Relaxed point defects in Sc2Zr3N4 (P-3m1)

Each is one defect in a periodic cell, named by the atoms that it adds and removes. Nearby atoms may have rearranged, and its site needn't be the most stable one. Unless it was free, the lattice is the bulk crystal's, which may come from another functional.

Mn in place of one Zr atom (MnN36Sc18Zr26, net moment 2 μB), relaxed in PBEsol:
81
Lattice="-9.6133 0 0 4.8066 -8.3254 0 14.4199 -8.3254 12.9834" pbc="T T T"
Zr -6.407 -5.548 0.001
Zr -3.2 -5.548 0.001
Zr 0.003 -5.55 0
Zr -8.007 -2.773 0
Zr -1.6 -2.773 0
Zr -9.61 0 0.001
N -3.201 -7.399 1.275
N 0.003 -7.402 1.274
N 3.207 -7.399 1.275
N -4.804 -4.623 1.275
N -1.6 -4.624 1.273
N 1.606 -4.624 1.273
N -6.403 -1.847 1.274
N -3.204 -1.847 1.274
N 0.003 -1.848 1.273
Sc 0.003 -9.249 2.622
Sc 3.208 -9.241 2.621
Sc 6.412 -9.241 2.621
Sc -1.606 -6.477 2.621
Sc 1.612 -6.477 2.621
Sc 4.81 -6.474 2.637
Sc -3.208 -3.702 2.621
Sc 0.003 -3.698 2.602
Sc 3.214 -3.702 2.621
N -1.605 -8.32 3.903
N 1.612 -8.32 3.903
N 4.81 -8.322 3.897
N 0.003 -5.561 3.875
N -3.203 -5.549 3.897
N 3.209 -5.549 3.897
N -4.804 -2.781 3.903
N -1.61 -2.767 3.875
N 1.616 -2.767 3.875
Zr 4.81 -10.189 5.131
Zr -1.586 -4.616 5.131
Zr 1.592 -4.616 5.131
Zr 1.608 -10.175 5.157
Zr 8.011 -10.175 5.157
Zr 0.003 -7.395 5.157
Zr 3.226 -7.388 5.191
Zr 6.394 -7.388 5.19
Zr 4.81 -4.644 5.19
Zr 8.02 -12.063 7.834
Zr 11.213 -12.062 7.834
Zr 4.81 -12.024 7.827
Zr 3.238 -9.225 7.834
Zr 6.381 -9.225 7.834
Zr 9.616 -9.249 7.822
Zr 1.642 -6.459 7.834
Zr 7.978 -6.459 7.834
Mn 4.81 -6.474 8.009
N 8.038 -13.887 9.086
N 11.195 -13.887 9.086
N 14.423 -13.878 9.079
N 6.415 -11.097 9.079
N 9.616 -11.115 9.089
N 12.818 -11.097 9.079
N 4.81 -8.296 9.086
N 8 -8.315 9.089
N 11.233 -8.315 9.089
Sc 9.616 -12.965 10.36
Sc 6.413 -12.95 10.366
Sc 12.819 -12.95 10.366
Sc 4.81 -10.172 10.366
Sc 8.013 -10.174 10.357
Sc 11.219 -10.174 10.357
Sc 3.222 -7.39 10.36
Sc 6.398 -7.39 10.36
Sc 9.616 -7.398 10.357
N 9.616 -14.799 11.706
N 12.819 -14.799 11.704
N 16.027 -14.799 11.704
N 8.015 -12.025 11.704
N 11.218 -12.025 11.704
N 14.423 -12.024 11.693
N 6.411 -9.247 11.704
N 9.616 -9.249 11.702
N 12.822 -9.247 11.704
Zr 9.616 -11.098 12.978
Zr 8.015 -8.324 12.978
Zr 11.218 -8.324 12.978
